Relaxed crystal structures

Cs2Sn2Te3 (I213), relaxed in r2SCAN:
{"group": "I2_13", "cell": {"a": 11.672}, "sites": [["Cs", "8a", 0.2176, 0.2176, 0.2176], ["Sn", "8a", 1.0081, 1.0081, 1.0081], ["Te", "12b", 0.9487, 0, 0.25]]}

Cs2HgSnTe4 (I-42m), relaxed in r2SCAN:
{"group": "I-42m", "cell": {"a": 9.236, "c": 7.621}, "sites": [["Cs", "4c", 0, 0.5, 0], ["Sn", "2a", 0, 0, 0], ["Hg", "2b", 0, 0, 0.5], ["Te", "8i", 0.1621, 0.1621, 0.2378]]}

Cs2PtSn12 (Fm-3), relaxed in r2SCAN:
{"group": "Fm-3", "cell": {"a": 14.059}, "sites": [["Cs", "8c", 0.25, 0.25, 0.25], ["Pt", "4a", 0, 0, 0], ["Sn", "48h", 0, 0.1103, 0.1799]]}

K2HgSnTe4 (I-4), relaxed in r2SCAN:
{"group": "I-4", "cell": {"a": 8.296, "c": 9.365}, "sites": [["Sn", "2a", 0, 0, 0], ["K", "2b", 0, 0, 0.5], ["Hg", "2c", 0, 0.5, 0.25], ["K", "2d", 0, 0.5, 0.75], ["Te", "8g", 0.1752, 0.2298, 0.1473]]}

K2CdSnTe4 (I-4), relaxed in r2SCAN:
{"group": "I-4", "cell": {"a": 8.249, "c": 9.459}, "sites": [["Sn", "2a", 0, 0, 0], ["K", "2b", 0, 0, 0.5], ["Cd", "2c", 0, 0.5, 0.25], ["K", "2d", 0, 0.5, 0.75], ["Te", "8g", 0.1759, 0.2311, 0.146]]}

RbNaHgSnTe4 (I-4), relaxed in r2SCAN:
{"group": "I-4", "cell": {"a": 8.013, "c": 9.7}, "sites": [["Sn", "2a", 0, 0, 0], ["Rb", "2b", 0, 0, 0.5], ["Hg", "2c", 0, 0.5, 0.25], ["Na", "2d", 0, 0.5, 0.75], ["Te", "8g", 0.1894, 0.2184, 0.1542]]}

RbNaHgSnTe4 (C2), relaxed in r2SCAN:
{"group": "I2", "cell": {"a": 7.847, "b": 9.599, "c": 8.27, "beta": 88.18}, "sites": [["Sn", "2a", 0, 0, 0], ["Rb", "2a", 0, 0.5167, 0], ["Hg", "2b", 0.5, 0.2186, 0], ["Na", "2b", 0.5, 0.7972, 0], ["Te", "4c", 0.2135, 0.1622, 0.1865], ["Te", "4c", 0.8068, 0.8483, 0.2169]]}

K2SnTe3 (Cmcm), relaxed in r2SCAN:
{"group": "Cmcm", "cell": {"a": 13.678, "b": 9.502, "c": 7.639}, "sites": [["K", "8g", 0.1575, 0.671, 0.25], ["Sn", "4c", 0, 0.088, 0.25], ["Te", "8e", 0.1493, 0, 0], ["Te", "4c", 0, 0.3733, 0.25]]}

BaAu2SnTe4 (C2221), relaxed in r2SCAN:
{"group": "C222_1", "cell": {"a": 7.422, "b": 12.35, "c": 12.237}, "sites": [["Ba", "4b", 0, 0.2726, 0.25], ["Sn", "4a", 0.973, 0, 0], ["Au", "8c", 0.4728, 0.0846, 0.0877], ["Te", "8c", 0.1995, 0.1815, -0.005], ["Te", "8c", 0.7597, 0.015, 0.1886]]}

RbAuSnTe3 (Ibam), relaxed in r2SCAN:
{"group": "Ibam", "cell": {"a": 9.298, "b": 9.263, "c": 21.639}, "sites": [["Rb", "8h", 0, 0, 0.099], ["Au", "8f", 0.3337, 0, 0.25], ["Sn", "8i", 0, 0.5, 0.0879], ["Te", "8j", 0.6556, 0.1658, 0], ["Te", "16k", 0.3248, 0.1772, 0.1579]]}

RbHgAuSnTe4 (C2), relaxed in r2SCAN:
{"group": "C2", "cell": {"a": 7.326, "b": 13.066, "c": 12.831, "beta": 89.99}, "sites": [["Rb", "2a", 0, 0.2726, 0], ["Rb", "2b", 0, 0.7504, 0.5], ["Sn", "4c", 0.9636, 0.0153, 0.7567], ["Au", "4c", 0.4635, 0.1066, 0.8368], ["Hg", "4c", 0.4652, 0.9349, 0.6809], ["Te", "4c", 0.1894, 0.1848, 0.735], ["Te", "4c", 0.1786, 0.8379, 0.7649], ["Te", "4c", 0.7408, 0.0247, 0.9314], ["Te", "4c", 0.7542, 0.0048, 0.5737]]}

KHgAuSnTe4 (C2), relaxed in r2SCAN:
{"group": "C2", "cell": {"a": 7.347, "b": 12.747, "c": 12.625, "beta": 89.99}, "sites": [["K", "2a", 0, 0.2726, 0], ["K", "2b", 0, 0.7544, 0.5], ["Sn", "4c", 0.9666, 0.0161, 0.7569], ["Au", "4c", 0.4669, 0.1083, 0.8402], ["Hg", "4c", 0.4685, 0.9367, 0.6781], ["Te", "4c", 0.193, 0.1898, 0.7379], ["Te", "4c", 0.1829, 0.8349, 0.7614], ["Te", "4c", 0.7443, 0.0233, 0.9348], ["Te", "4c", 0.7575, 0.0102, 0.5707]]}

BaAu2SnTe4 (I222), relaxed in r2SCAN:
{"group": "I222", "cell": {"a": 7.379, "b": 8.654, "c": 8.927}, "sites": [["Sn", "2a", 0, 0, 0], ["Ba", "2c", 0, 0, 0.5], ["Au", "4j", 0, 0.5, 0.667], ["Te", "8k", 0.2201, 0.1839, 0.1807]]}

BaAu2SnTe4 (P-421c), relaxed in r2SCAN:
{"group": "P-42_1c", "cell": {"a": 7.859, "c": 9.145}, "sites": [["Sn", "2a", 0, 0, 0], ["Ba", "2b", 0, 0, 0.5], ["Au", "4d", 0, 0.5, 0.3408], ["Te", "8e", 0.2248, 0.1839, 0.1736]]}
